Relaxed crystal structures

Y3BiO6 (R-3), relaxed in r2SCAN:
{"group": "R-3", "cell": {"a": 9.685, "c": 11.482}, "sites": [["Y", "18f", 0.0384, 0.2647, 0.2102], ["Bi", "3a", 0, 0, 0], ["Bi", "3b", 0, 0, 0.5], ["O", "18f", 0.023, 0.2253, 0.4017], ["O", "18f", 0.028, 0.1892, 0.8623]]}
